Relaxed point defects in TlNdP2S7 (P21/c)

Each is one defect in a periodic cell, named by the atoms that it adds and removes. Nearby atoms may have rearranged, and its site needn't be the most stable one. Unless it was free, the lattice is the bulk crystal's, which may come from another functional.

One S vacancy (Nd8P16S55Tl8, charge +2), relaxed in r2SCAN+rVV10:
87
Lattice="9.567 0 9.0288 9.701 0 -9.0089 0.067 12.2681 -9.0189" pbc="T T T"
S 10.891 11.551 -15.374
S 7.349 11.543 -14.19
P 12.07 11.202 -13.862
S 11.385 10.198 -12.091
P 12.483 11.823 -11.106
S 10.969 6.857 -10.977
S 14.36 11.334 -10.683
S 4.683 11.576 -10.696
Tl 8.529 9.989 -10.053
S 8.535 3.597 -10.039
S 7.286 6.785 -9.715
S 1.585 12.028 -9.684
S 13.668 8.158 -9.614
P 11.837 7.366 -9.244
P 7.539 4.875 -8.832
S 12.053 5.457 -8.343
Nd 3.476 10.521 -8.171
S 10.853 8.678 -8.073
Tl 10.706 2.406 -7.919
Nd 13.118 10.492 -7.943
S 15.945 9.824 -7.674
S 6.326 9.92 -7.748
P 16.346 11.743 -7.182
P 6.647 11.849 -7.208
S 8.449 5.427 -7.141
S 10.859 11.606 -6.41
P 3.077 5.742 -6.31
P 12.659 5.672 -6.32
S 4.754 6.875 -6.158
S 14.29 6.868 -6.149
S 13.007 3.737 -5.838
S 3.381 3.813 -5.786
Tl 18.086 8.295 -5.735
Tl 8.688 8.495 -5.672
S 8.489 2.483 -5.514
Nd 6.25 4.363 -5.483
Nd 15.825 4.354 -5.446
S 4.021 10.167 -5.291
S 11.181 6.421 -5.179
S 1.627 6.571 -5.173
S 7.208 11.577 -5.175
S 13.612 10.306 -5.104
P 11.776 11.085 -4.71
P 7.521 1.205 -4.297
S 5.7 2.002 -3.892
S 8.162 5.841 -3.878
S 12.26 0.761 -3.803
S 17.701 5.809 -3.836
S 15.343 2.044 -3.685
Nd 3.593 7.811 -3.497
Nd 13.052 7.905 -3.55
S 10.824 9.773 -3.519
Tl 1.095 3.906 -3.357
Tl 10.563 3.866 -3.39
S 6.365 8.514 -3.17
S 15.9 8.516 -3.187
S 14.577 5.412 -2.874
S 5.073 5.388 -2.844
P 6.712 6.582 -2.691
P 16.229 6.579 -2.701
S 8.437 0.676 -2.599
S 10.831 6.832 -1.892
P 2.987 0.513 -1.826
S 3.354 2.44 -1.333
Tl 8.725 9.824 -1.148
Nd 6.178 1.777 -0.982
S 8.433 3.613 -1.004
Nd 16.015 1.656 -0.869
S 7.298 6.812 -0.669
S 13.585 8.157 -0.661
S 11.366 0.095 -0.514
P 11.768 7.37 -0.211
P 7.481 4.895 0.216
S 15.305 4.018 0.615
S 5.658 4.126 0.644
S 17.81 0.169 0.717
S 8.066 0.364 0.699
S 12.031 5.472 0.71
S 10.826 8.655 1.016
Tl 10.399 2.583 1.392
S 14.664 0.694 1.601
S 4.93 0.748 1.651
S 8.417 5.382 1.93
S 8.351 2.505 3.62
P 7.416 1.181 4.809
S 11.922 0.736 5.195
S 8.376 0.56 6.448

One S vacancy (Nd8P16S55Tl8, charge -2), relaxed in r2SCAN+rVV10:
87
Lattice="9.567 0 9.0288 9.701 0 -9.0089 0.067 12.2681 -9.0189" pbc="T T T"
S 10.887 11.432 -15.554
S 7.374 11.601 -14.195
P 11.893 11.26 -13.717
S 10.897 9.725 -12.627
S 10.944 6.781 -10.893
S 4.753 11.518 -10.683
S 14.257 11.66 -10.609
Tl 8.992 10.028 -10.268
S 8.474 3.604 -9.994
S 7.359 6.849 -9.716
S 13.656 8.186 -9.668
S 1.632 11.951 -9.736
S 11.182 12.12 -9.536
P 11.868 7.343 -9.214
P 7.569 4.939 -8.8
S 5.752 4.172 -8.333
S 12.093 5.426 -8.319
Nd 13.077 10.613 -8.132
S 10.92 8.633 -7.993
Nd 3.441 10.451 -8.039
Tl 10.786 2.008 -7.682
S 6.326 9.856 -7.731
S 15.938 9.911 -7.671
P 6.635 11.779 -7.224
P 16.291 11.834 -7.175
S 8.496 5.5 -7.115
S 10.844 11.56 -6.368
P 3.073 5.636 -6.286
P 12.7 5.649 -6.304
S 14.33 6.846 -6.141
S 4.686 6.853 -6.148
S 3.456 3.719 -5.781
S 13.085 3.724 -5.816
Tl 8.651 8.487 -5.66
Tl 18.456 8.594 -5.628
S 8.516 2.543 -5.51
Nd 6.281 4.404 -5.464
Nd 15.895 4.381 -5.453
S 3.932 10.167 -5.26
S 1.584 6.373 -5.158
S 13.586 10.196 -5.181
S 7.197 11.569 -5.184
S 11.228 6.376 -5.146
P 11.791 11.007 -4.703
P 7.585 1.247 -4.293
S 15.237 2.025 -3.88
S 17.775 5.877 -3.854
S 5.776 2.048 -3.837
S 8.14 5.859 -3.832
Nd 3.417 7.969 -3.58
Nd 13.099 7.862 -3.538
S 10.851 9.722 -3.468
Tl 0.973 3.784 -3.301
Tl 10.946 3.647 -3.206
S 6.298 8.545 -3.196
S 15.92 8.538 -3.191
S 5.018 5.431 -2.879
S 14.687 5.4 -2.848
P 6.651 6.617 -2.711
P 16.303 6.623 -2.699
S 8.547 0.721 -2.62
P 12.481 0.648 -1.927
S 10.911 6.677 -1.925
P 3.056 0.442 -1.83
S 3.414 2.368 -1.333
S 12.971 2.533 -1.055
Tl 8.523 10.019 -1.104
Nd 6.249 1.731 -0.955
S 8.465 3.627 -1.011
Nd 15.693 1.778 -0.927
S 7.26 6.827 -0.685
S 13.594 8.101 -0.646
P 11.789 7.276 -0.226
P 7.51 4.91 0.209
S 5.703 4.092 0.644
S 8.068 0.289 0.707
S 17.656 0.355 0.671
S 12.039 5.392 0.721
S 10.793 8.584 0.93
Tl 10.695 2.335 1.174
S 4.939 0.706 1.598
S 14.591 0.761 1.74
S 8.411 5.462 1.902
S 8.369 2.479 3.559
P 7.355 1.203 4.74
S 12.005 0.664 5.185
S 8.258 0.668 6.439

One S vacancy (Nd8P16S55Tl8, charge +1, atomic moments summing to 0.6 μB), loosely relaxed in r2SCAN+rVV10:
87
Lattice="9.567 0 9.0288 9.701 0 -9.0089 0.067 12.2681 -9.0189" pbc="T T T"
S 10.947 11.621 -15.495
S 7.395 11.571 -14.173
P 11.879 11.032 -13.854
S 10.902 9.777 -12.588
P 12.671 11.768 -11.052
S 10.9 6.855 -10.923
S 4.709 11.573 -10.679
S 14.597 11.455 -10.568
Tl 8.735 10.038 -10.082
S 8.548 3.631 -10.024
S 7.294 6.822 -9.707
S 4.014 8.148 -9.675
S 13.631 8.207 -9.675
S 1.598 12.011 -9.704
P 11.827 7.39 -9.232
P 7.547 4.911 -8.829
S 12.065 5.476 -8.337
Nd 3.481 10.526 -8.123
S 10.885 8.683 -8.008
Tl 10.752 2.364 -7.899
Nd 13.162 10.494 -7.928
S 6.34 9.925 -7.736
S 15.987 9.832 -7.614
P 6.658 11.849 -7.202
P 16.369 11.762 -7.164
S 8.439 5.458 -7.127
S 10.886 11.608 -6.395
P 3.06 5.653 -6.336
P 12.664 5.687 -6.314
S 4.699 6.835 -6.176
S 14.289 6.892 -6.148
S 3.402 3.722 -5.844
S 13.024 3.754 -5.831
Tl 8.651 8.492 -5.652
Tl 18.27 8.439 -5.602
S 8.499 2.51 -5.513
Nd 6.235 4.368 -5.485
Nd 15.844 4.395 -5.446
S 3.963 10.166 -5.255
S 1.583 6.411 -5.194
S 11.184 6.421 -5.162
S 7.212 11.597 -5.165
S 13.629 10.304 -5.077
P 11.791 11.085 -4.693
P 7.549 1.229 -4.28
S 5.726 2.015 -3.871
S 8.116 5.847 -3.863
S 12.182 0.579 -3.764
S 17.723 5.85 -3.834
S 15.328 2.072 -3.701
Nd 3.448 7.86 -3.568
Nd 13.062 7.908 -3.535
S 10.832 9.778 -3.504
Tl 10.572 3.831 -3.4
Tl 1.084 3.871 -3.343
S 6.279 8.515 -3.207
S 15.906 8.546 -3.169
S 5.009 5.391 -2.865
S 14.607 5.432 -2.873
P 6.636 6.593 -2.71
P 16.251 6.615 -2.697
S 8.473 0.718 -2.582
S 10.829 6.829 -1.897
P 3.01 0.502 -1.818
S 3.371 2.429 -1.319
Tl 8.663 9.84 -1.142
Nd 6.198 1.78 -0.964
S 8.425 3.645 -1.006
Nd 16.008 1.697 -0.864
S 7.232 6.834 -0.687
S 11.438 0.031 -0.502
P 11.763 7.356 -0.21
P 7.469 4.928 0.215
S 15.308 4.058 0.612
S 17.799 0.198 0.697
S 8.084 0.363 0.707
S 5.659 4.13 0.653
S 12.013 5.435 0.675
S 10.821 8.643 1.015
Tl 10.389 2.537 1.35
S 4.95 0.756 1.647
S 14.688 0.718 1.658
S 8.403 5.436 1.913
S 8.351 2.53 3.613
P 7.405 1.209 4.805
S 11.955 0.736 5.201
S 8.382 0.61 6.442

One Nd vacancy (Nd7P16S56Tl8, charge -3), loosely relaxed in r2SCAN+rVV10:
87
Lattice="9.567 0 9.0288 9.701 0 -9.0089 0.067 12.2681 -9.0189" pbc="T T T"
S 10.973 11.676 -15.407
S 7.306 11.58 -14.26
P 11.873 11.096 -13.724
S 10.901 9.779 -12.547
S 6.451 8.521 -12.126
S 10.919 6.787 -10.932
S 4.69 11.527 -10.688
S 14.346 11.556 -10.655
Tl 8.634 9.848 -10.208
S 8.582 3.592 -9.995
S 7.395 6.779 -9.691
S 13.605 8.203 -9.694
S 1.59 11.992 -9.686
S 11.235 12.023 -9.687
P 11.824 7.344 -9.231
P 7.63 4.897 -8.78
S 5.815 4.09 -8.35
S 12.093 5.486 -8.29
S 10.836 8.667 -8.075
Nd 3.46 10.475 -8.085
Nd 13.073 10.536 -7.988
Tl 10.743 2.372 -7.812
S 6.301 9.841 -7.737
S 15.918 9.893 -7.733
P 16.295 11.814 -7.259
P 6.667 11.762 -7.244
S 8.552 5.399 -7.075
S 10.867 11.651 -6.443
P 3.076 5.639 -6.33
S 14.536 6.779 -6.325
P 12.792 5.791 -6.249
S 4.704 6.84 -6.139
S 3.453 3.706 -5.853
S 13.046 3.816 -5.782
Tl 8.872 8.448 -5.611
Nd 6.28 4.369 -5.466
Tl 18.077 8.442 -5.49
S 8.52 2.509 -5.449
Nd 15.881 4.398 -5.427
S 1.604 6.355 -5.152
S 13.545 10.189 -5.212
S 7.31 11.525 -5.24
S 11.441 6.664 -5.1
S 3.976 10.268 -5.14
P 11.768 10.98 -4.754
P 7.523 1.196 -4.307
S 5.714 2.018 -3.883
S 15.337 1.952 -3.908
S 17.819 5.84 -3.862
S 12.025 0.736 -3.798
S 8.093 5.848 -3.806
Nd 3.424 7.888 -3.557
S 10.702 9.806 -3.578
Tl 1.036 3.763 -3.392
Tl 11.05 4.395 -3.242
S 6.25 8.514 -3.171
S 4.964 5.38 -2.903
S 14.788 5.307 -2.829
P 6.586 6.584 -2.689
P 16.318 6.59 -2.698
S 8.394 0.581 -2.618
P 2.996 0.454 -1.842
P 12.661 0.494 -1.788
S 10.477 6.95 -1.62
S 3.368 2.381 -1.323
S 13.053 2.414 -1.287
S 8.42 3.607 -1.072
Tl 8.828 9.732 -1.12
Nd 6.191 1.698 -0.993
Nd 15.876 1.773 -1.004
S 7.082 6.764 -0.65
S 13.471 8.163 -0.623
P 11.677 7.44 -0.127
P 7.46 4.839 0.193
S 8.069 0.261 0.631
S 17.724 0.291 0.645
S 5.691 3.968 0.657
S 11.975 5.465 0.721
Tl 10.621 2.329 1.143
S 10.812 8.69 1.221
S 4.972 0.691 1.634
S 14.623 0.771 1.586
S 8.405 5.406 1.861
S 8.414 2.477 3.496
P 7.457 1.17 4.69
S 11.974 0.677 5.186
S 8.356 0.63 6.385

One Nd vacancy (Nd7P16S56Tl8, charge -2, atomic moments summing to 0.7 μB), loosely relaxed in r2SCAN+rVV10:
87
Lattice="9.567 0 9.0288 9.701 0 -9.0089 0.067 12.2681 -9.0189" pbc="T T T"
S 10.966 11.665 -15.4
S 7.292 11.572 -14.252
P 11.869 11.09 -13.716
S 10.906 9.773 -12.535
S 6.462 8.529 -12.117
S 10.919 6.788 -10.93
S 4.698 11.519 -10.673
S 14.341 11.555 -10.654
Tl 8.645 9.851 -10.21
S 8.576 3.589 -9.993
S 7.391 6.782 -9.685
S 13.618 8.186 -9.691
S 1.594 11.987 -9.671
S 11.235 12.018 -9.677
P 11.83 7.34 -9.232
P 7.619 4.894 -8.785
S 5.801 4.092 -8.356
S 12.082 5.484 -8.282
S 10.853 8.66 -8.06
Nd 3.466 10.487 -8.058
Nd 13.082 10.517 -8.025
Tl 10.729 2.373 -7.806
S 6.3 9.843 -7.731
S 15.915 9.881 -7.729
P 16.289 11.804 -7.252
P 6.674 11.765 -7.24
S 8.539 5.388 -7.073
S 10.883 11.648 -6.433
P 3.058 5.648 -6.338
P 12.785 5.799 -6.255
S 14.511 6.818 -6.325
S 4.692 6.84 -6.15
S 3.429 3.714 -5.876
S 13.035 3.833 -5.77
Tl 8.776 8.368 -5.683
S 8.501 2.499 -5.46
Nd 6.264 4.361 -5.469
Tl 18.091 8.453 -5.472
Nd 15.886 4.406 -5.417
S 1.591 6.372 -5.166
S 13.55 10.137 -5.177
S 7.31 11.526 -5.233
S 11.436 6.675 -5.086
S 3.977 10.27 -5.133
P 11.8 11.001 -4.763
P 7.509 1.193 -4.305
S 5.701 2.015 -3.875
S 15.338 1.959 -3.904
S 17.82 5.847 -3.857
S 12.019 0.732 -3.793
S 8.104 5.834 -3.817
Nd 3.429 7.884 -3.559
S 10.762 9.754 -3.588
Tl 1.017 3.783 -3.395
Tl 11.03 4.332 -3.254
S 6.269 8.516 -3.179
S 4.98 5.388 -2.89
S 14.777 5.325 -2.835
P 6.608 6.587 -2.696
P 16.318 6.593 -2.691
S 8.388 0.583 -2.619
P 3.008 0.443 -1.815
P 12.654 0.494 -1.786
S 10.546 7.01 -1.696
S 3.366 2.377 -1.33
S 13.043 2.416 -1.288
S 8.435 3.609 -1.061
Tl 8.828 9.771 -1.106
Nd 6.198 1.708 -0.986
Nd 15.867 1.773 -1.002
S 7.145 6.779 -0.662
S 13.499 8.175 -0.619
P 11.707 7.454 -0.136
P 7.473 4.849 0.197
S 8.076 0.258 0.634
S 17.716 0.276 0.644
S 5.689 4.005 0.651
S 11.96 5.479 0.691
Tl 10.598 2.355 1.12
S 10.801 8.687 1.193
S 4.98 0.698 1.638
S 14.607 0.749 1.603
S 8.409 5.414 1.87
S 8.411 2.48 3.496
P 7.456 1.172 4.69
S 11.962 0.653 5.202
S 8.361 0.63 6.386

One Tl vacancy (Nd8P16S56Tl7, charge -1), relaxed in r2SCAN+rVV10:
87
Lattice="9.567 0 9.0288 9.701 0 -9.0089 0.067 12.2681 -9.0189" pbc="T T T"
S 10.95 11.595 -15.403
S 7.332 11.573 -14.222
P 11.863 11.023 -13.736
S 10.924 9.732 -12.502
S 10.938 6.779 -10.895
S 4.733 11.536 -10.648
S 14.36 11.533 -10.646
Tl 8.693 9.956 -10.166
S 8.493 3.638 -10.008
S 7.305 6.843 -9.708
S 4.013 8.167 -9.653
S 1.627 12.03 -9.653
S 11.252 11.981 -9.664
S 13.659 8.13 -9.635
P 11.852 7.312 -9.193
P 7.546 4.926 -8.809
S 12.051 5.405 -8.301
Nd 3.469 10.545 -8.051
S 10.89 8.632 -8.01
Nd 13.121 10.5 -8.045
S 6.318 9.876 -7.697
S 15.956 9.872 -7.707
P 6.683 11.804 -7.213
P 16.314 11.804 -7.219
S 8.44 5.501 -7.114
S 10.891 11.59 -6.404
P 12.696 5.648 -6.297
P 3.059 5.652 -6.297
S 4.688 6.849 -6.134
S 14.315 6.868 -6.148
S 3.418 3.724 -5.816
S 13.068 3.733 -5.804
Tl 8.667 8.45 -5.662
S 8.511 2.479 -5.569
Tl 18.312 8.499 -5.63
Nd 6.269 4.356 -5.486
Nd 15.884 4.392 -5.465
S 3.977 10.219 -5.152
S 7.298 11.581 -5.194
S 1.585 6.4 -5.15
S 11.225 6.413 -5.147
S 13.61 10.231 -5.146
P 11.802 11.046 -4.708
P 7.55 1.231 -4.335
S 5.734 2.016 -3.871
S 15.356 2.029 -3.853
S 8.13 5.845 -3.857
S 12.055 0.668 -3.811
S 17.762 5.878 -3.844
Tl 10.668 3.737 -3.481
Nd 3.457 7.87 -3.526
Nd 13.083 7.885 -3.528
S 10.839 9.749 -3.507
Tl 1.041 3.775 -3.267
S 6.292 8.523 -3.191
S 15.917 8.549 -3.191
S 5.034 5.392 -2.863
S 14.659 5.418 -2.861
P 6.659 6.596 -2.707
P 16.283 6.623 -2.698
S 8.459 0.68 -2.634
S 10.87 6.786 -1.885
P 3.034 0.472 -1.786
P 12.663 0.459 -1.797
S 3.42 2.398 -1.341
S 13.012 2.392 -1.317
Tl 8.663 10.013 -1.114
Nd 6.224 1.756 -0.983
S 8.472 3.625 -1.003
Nd 15.858 1.768 -0.935
S 7.277 6.824 -0.694
P 11.775 7.349 -0.195
P 7.51 4.912 0.208
S 5.698 4.112 0.643
S 8.097 0.278 0.657
S 17.725 0.318 0.7
S 15.298 4.123 0.66
S 12.017 5.44 0.711
S 10.819 8.641 1.017
Tl 10.646 2.32 1.155
S 14.6 0.718 1.645
S 4.994 0.734 1.65
S 8.424 5.464 1.9
S 8.427 2.519 3.521
P 7.466 1.225 4.726
S 11.996 0.677 5.211
S 8.383 0.689 6.419

One P vacancy (Nd8P15S56Tl8, charge -5), relaxed in r2SCAN+rVV10:
87
Lattice="9.567 0 9.0288 9.701 0 -9.0089 0.067 12.2681 -9.0189" pbc="T T T"
S 10.797 11.353 -15.55
S 7.322 11.661 -14.097
P 11.835 11.192 -13.781
S 10.893 9.771 -12.594
S 10.96 6.759 -10.895
S 4.728 11.555 -10.646
S 14.812 11.348 -10.478
S 8.446 3.561 -9.983
Tl 9.128 10.175 -10.019
S 7.395 6.832 -9.708
S 4.044 8.112 -9.673
S 13.683 8.136 -9.702
S 1.59 11.941 -9.731
S 11.188 11.926 -9.633
P 11.903 7.302 -9.215
P 7.573 4.903 -8.787
S 5.765 4.158 -8.293
S 12.119 5.384 -8.315
Nd 13.099 10.665 -8.332
Nd 3.411 10.447 -8.086
S 11.005 8.57 -7.956
S 6.271 9.886 -7.688
Tl 10.748 1.972 -7.556
S 16.002 9.879 -7.419
P 6.579 11.816 -7.199
S 8.519 5.497 -7.113
P 16.25 11.853 -7.094
S 10.847 11.499 -6.362
P 12.717 5.646 -6.3
P 3.061 5.66 -6.286
S 4.667 6.89 -6.127
S 14.341 6.857 -6.147
S 13.114 3.733 -5.801
S 3.454 3.756 -5.756
Tl 8.771 8.541 -5.64
Tl 18.462 8.666 -5.633
S 8.469 2.562 -5.457
Nd 6.278 4.426 -5.48
Nd 15.921 4.421 -5.449
S 3.887 10.195 -5.272
S 1.57 6.392 -5.151
S 7.198 11.619 -5.181
S 11.247 6.375 -5.15
S 13.569 10.155 -5.14
P 11.768 10.946 -4.691
P 7.533 1.295 -4.217
S 12.13 0.638 -3.931
S 15.318 2.069 -3.931
S 17.803 5.903 -3.858
S 5.727 2.118 -3.786
S 8.166 5.829 -3.834
Nd 3.402 7.947 -3.564
Nd 13.11 7.849 -3.53
S 6.255 8.487 -3.363
S 10.835 9.697 -3.409
Tl 0.862 3.687 -3.338
Tl 11.035 3.395 -3.161
S 15.936 8.552 -3.183
S 5.019 5.415 -2.89
S 14.724 5.408 -2.824
P 6.655 6.603 -2.773
P 16.327 6.641 -2.692
S 8.473 0.771 -2.535
S 10.97 6.625 -1.914
P 3.011 0.458 -1.808
S 3.35 2.389 -1.303
S 13.006 2.748 -1.307
Tl 7.738 10.307 -1.198
Nd 15.435 1.658 -1.018
S 8.405 3.668 -1.015
Nd 6.197 1.781 -0.913
S 7.256 6.876 -0.746
P 11.807 7.263 -0.221
P 7.481 4.972 0.187
S 7.999 0.35 0.745
Tl 11.057 2.115 0.687
S 5.675 4.157 0.657
S 12.061 5.391 0.73
S 17.572 0.456 0.767
S 10.795 8.578 0.897
S 4.858 0.717 1.627
S 14.5 0.721 1.817
S 8.372 5.564 1.872
S 8.414 2.525 3.43
P 7.444 1.288 4.69
S 12.002 0.629 5.201
S 8.412 0.795 6.351

One P vacancy (Nd8P15S56Tl8, charge -4, atomic moments summing to 0.6 μB), relaxed in r2SCAN+rVV10:
87
Lattice="9.567 0 9.0288 9.701 0 -9.0089 0.067 12.2681 -9.0189" pbc="T T T"
S 10.734 11.131 -15.628
S 7.393 11.659 -14.071
P 11.817 11.161 -13.897
S 10.964 9.87 -12.542
S 10.951 6.841 -10.906
S 4.734 11.547 -10.681
S 14.864 11.333 -10.485
S 8.422 3.557 -9.998
Tl 9.253 10.357 -10.01
S 7.358 6.833 -9.718
S 13.708 8.174 -9.712
S 1.605 11.918 -9.742
P 11.917 7.362 -9.23
P 7.533 4.899 -8.819
S 12.089 5.44 -8.331
Nd 13.188 10.72 -8.33
Nd 3.42 10.384 -8.154
S 11.044 8.668 -7.978
S 6.315 9.899 -7.735
S 16.021 9.865 -7.403
Tl 10.957 1.787 -7.219
P 6.578 11.826 -7.206
S 8.461 5.489 -7.136
P 16.325 11.832 -7.068
S 10.833 11.542 -6.385
P 3.046 5.652 -6.298
P 12.7 5.693 -6.316
S 4.658 6.876 -6.164
S 14.329 6.894 -6.172
S 13.102 3.79 -5.781
S 3.43 3.754 -5.737
Tl 8.742 8.513 -5.686
Tl 18.45 8.616 -5.604
S 8.483 2.582 -5.464
Nd 6.252 4.412 -5.507
Nd 15.893 4.426 -5.451
S 3.896 10.2 -5.311
S 1.568 6.413 -5.164
S 11.215 6.41 -5.184
S 13.561 10.19 -5.186
S 7.165 11.622 -5.178
P 11.762 10.976 -4.717
S 12.029 0.772 -4.357
P 7.56 1.313 -4.219
S 15.277 2.078 -3.863
S 8.154 5.792 -3.855
S 5.737 2.104 -3.808
S 17.777 5.882 -3.844
Nd 13.09 7.875 -3.577
Nd 3.426 7.958 -3.572
S 10.817 9.717 -3.457
S 6.277 8.477 -3.387
Tl 0.885 3.732 -3.277
S 15.927 8.553 -3.191
Tl 11.03 3.297 -2.956
S 5.009 5.418 -2.906
S 14.679 5.428 -2.875
P 6.657 6.589 -2.793
P 16.303 6.64 -2.697
S 8.502 0.833 -2.523
S 10.995 6.555 -1.978
P 3.009 0.446 -1.822
S 3.345 2.378 -1.32
Tl 7.812 10.256 -1.197
S 12.853 2.282 -0.956
S 8.399 3.666 -0.985
Nd 15.567 1.592 -0.939
Nd 6.179 1.796 -0.929
S 7.263 6.875 -0.765
S 13.618 8.047 -0.683
S 11.296 0.003 -0.632
P 11.806 7.201 -0.276
P 7.463 4.985 0.194
S 5.651 4.174 0.646
S 15.279 4.149 0.675
S 12.037 5.344 0.718
S 7.995 0.409 0.76
S 17.655 0.409 0.785
S 10.795 8.514 0.832
Tl 10.786 2.192 1.133
S 4.845 0.701 1.591
S 14.599 0.733 1.826
S 8.349 5.57 1.885
S 8.366 2.533 3.506
P 7.39 1.278 4.741
S 11.986 0.646 5.184
S 8.386 0.753 6.377

One interstitial S atom (Nd8P16S57Tl8, charge -2), loosely relaxed in r2SCAN+rVV10:
89
Lattice="9.567 0 9.0288 9.701 0 -9.0089 0.067 12.2681 -9.0189" pbc="T T T"
S 10.9 11.631 -15.363
S 7.341 11.545 -14.193
P 11.871 11.018 -13.732
S 10.933 9.717 -12.512
S 10.974 6.681 -10.939
S 14.42 11.465 -10.653
S 4.599 11.748 -10.677
Tl 8.654 9.856 -10.158
S 8.437 3.67 -10.108
S 1.378 12.069 -9.842
S 7.229 6.818 -9.702
S 3.991 8.366 -9.707
S 11.311 11.894 -9.705
S 13.671 8.057 -9.649
P 11.856 7.24 -9.239
P 7.509 4.903 -8.826
S 12.077 5.348 -8.291
S 10.891 8.551 -8.053
Nd 3.497 10.924 -8.085
Nd 13.129 10.41 -8.032
Tl 10.404 2.421 -7.879
S 15.961 9.805 -7.653
S 6.47 9.709 -7.623
P 16.29 11.742 -7.178
S 8.449 5.423 -7.137
P 7.038 11.561 -7.088
S 10.88 11.43 -6.531
P 12.662 5.604 -6.266
P 3.106 5.707 -6.348
S 4.769 6.846 -6.134
S 14.279 6.819 -6.124
S 3.418 3.766 -5.881
S 13.016 3.692 -5.729
Tl 8.74 8.373 -5.666
Tl 18.336 8.469 -5.669
S 8.528 2.472 -5.388
Nd 6.258 4.313 -5.439
Nd 15.836 4.328 -5.439
S 1.63 6.469 -5.212
S 3.964 10.207 -5.203
S 13.592 10.211 -5.165
S 11.181 6.35 -5.126
S 7.656 11.439 -5.058
P 11.78 11.097 -4.748
P 7.509 1.178 -4.222
S 15.355 1.89 -3.866
S 12.084 0.652 -3.8
S 5.709 1.989 -3.82
S 8.142 5.803 -3.826
S 17.695 5.834 -3.837
Nd 3.482 7.866 -3.551
S 10.815 9.713 -3.594
Nd 13.038 7.919 -3.544
Tl 10.649 3.781 -3.244
S 6.315 8.506 -3.197
S 15.882 8.519 -3.211
S 5.039 5.391 -2.862
S 14.589 5.392 -2.848
P 6.668 6.583 -2.698
P 16.219 6.594 -2.706
S 8.384 0.581 -2.533
S 3.294 2.787 -2.121
P 12.723 0.392 -1.802
S 10.841 6.894 -1.843
P 2.963 0.861 -1.476
S 13.063 2.322 -1.295
Tl 8.779 9.951 -1.256
Nd 15.879 1.711 -0.953
S 8.393 3.542 -0.907
Nd 6.106 1.668 -0.726
S 7.283 6.804 -0.679
P 11.796 7.505 -0.183
P 7.458 4.893 0.247
S 3.393 1.54 0.512
S 8.293 0.093 0.623
S 17.698 0.215 0.687
S 15.301 4.048 0.685
S 5.62 4.14 0.669
S 12.059 5.558 0.664
S 10.857 8.797 1.033
Tl 10.735 2.071 1.287
S 14.595 0.668 1.645
S 5.417 0.557 1.897
S 8.359 5.458 1.945
S 8.313 2.439 3.382
P 7.503 1.164 4.716
S 11.931 0.658 5.104
Tl 10.513 3.638 5.378
S 8.464 0.805 6.429

One interstitial S atom (Nd8P16S57Tl8, charge -1, atomic moments summing to 0.6 μB), loosely relaxed in r2SCAN+rVV10:
89
Lattice="9.567 0 9.0288 9.701 0 -9.0089 0.067 12.2681 -9.0189" pbc="T T T"
S 10.914 11.661 -15.399
S 7.288 11.555 -14.184
P 11.876 11.052 -13.756
S 10.925 9.753 -12.543
S 10.98 6.715 -10.92
S 4.635 11.625 -10.798
S 14.4 11.487 -10.681
Tl 8.704 9.855 -10.17
S 8.466 3.655 -10.084
S 1.492 11.893 -9.906
S 7.276 6.82 -9.69
S 4.003 8.356 -9.682
S 11.294 11.943 -9.724
S 13.69 8.064 -9.646
P 11.875 7.256 -9.217
P 7.53 4.9 -8.818
S 12.094 5.365 -8.268
Nd 13.14 10.441 -8.107
Nd 3.551 10.962 -8.096
S 10.912 8.569 -8.036
Tl 10.484 2.434 -7.791
S 15.968 9.831 -7.683
S 6.431 9.755 -7.632
P 16.296 11.766 -7.185
S 8.469 5.399 -7.121
P 7.033 11.587 -7.066
S 10.891 11.474 -6.566
P 3.092 5.715 -6.335
P 12.687 5.627 -6.235
S 14.316 6.824 -6.1
S 4.754 6.857 -6.129
S 3.395 3.769 -5.868
S 13.028 3.73 -5.661
Tl 8.651 8.308 -5.71
Tl 18.33 8.479 -5.676
S 8.482 2.462 -5.368
Nd 6.239 4.324 -5.448
Nd 15.871 4.321 -5.436
S 1.619 6.489 -5.201
S 3.972 10.241 -5.212
S 13.597 10.163 -5.213
S 11.192 6.393 -5.125
S 7.682 11.438 -5.048
P 11.765 10.949 -4.847
P 7.449 1.184 -4.203
S 15.402 1.89 -3.853
S 12.074 0.687 -3.822
S 5.665 2.036 -3.796
S 8.118 5.793 -3.823
S 17.721 5.857 -3.847
Tl 0.949 3.803 -3.559
S 10.796 9.684 -3.628
Nd 3.477 7.901 -3.55
Nd 13.067 7.884 -3.507
Tl 10.65 3.816 -3.256
S 6.315 8.502 -3.191
S 15.903 8.525 -3.186
S 5 5.397 -2.859
S 14.632 5.388 -2.831
P 6.643 6.571 -2.694
P 16.253 6.6 -2.689
S 8.306 0.557 -2.516
P 2.86 0.461 -2.015
P 12.711 0.431 -1.825
S 3.094 2.476 -1.76
S 10.84 6.912 -1.83
S 13.068 2.356 -1.316
Tl 8.672 9.879 -1.158
Nd 15.884 1.723 -0.946
S 8.359 3.528 -0.941
Nd 6.056 1.652 -0.688
S 7.274 6.793 -0.681
P 11.798 7.515 -0.165
P 7.464 4.884 0.243
S 8.274 0.12 0.634
S 17.718 0.243 0.699
S 3.523 1.655 0.656
S 5.626 4.145 0.678
S 15.306 4.068 0.672
S 12.051 5.565 0.678
Tl 10.65 2.245 1.126
S 10.88 8.812 1.06
S 14.594 0.682 1.632
S 8.397 5.436 1.928
S 5.406 0.621 1.955
S 8.409 2.456 3.461
P 7.553 1.159 4.748
S 11.892 0.618 4.992
S 8.479 0.765 6.471
